Relaxed crystal structures

Sc7Se3S5 (R3m), relaxed in revTPSS:
{"group": "R3m", "cell": {"a": 7.434, "c": 18.234}, "sites": [["Sc", "3a", 0, 0, 0.502], ["Sc", "9b", 0.5047, 0.4953, 0.9951], ["Sc", "9b", 0.8297, 0.1703, 0.1706], ["Se", "9b", 0.1623, 0.8377, 0.0808], ["S", "9b", 0.8343, 0.1657, 0.9167], ["S", "3a", 0, 0, 0.25], ["S", "3a", 0, 0, 0.7499]]}
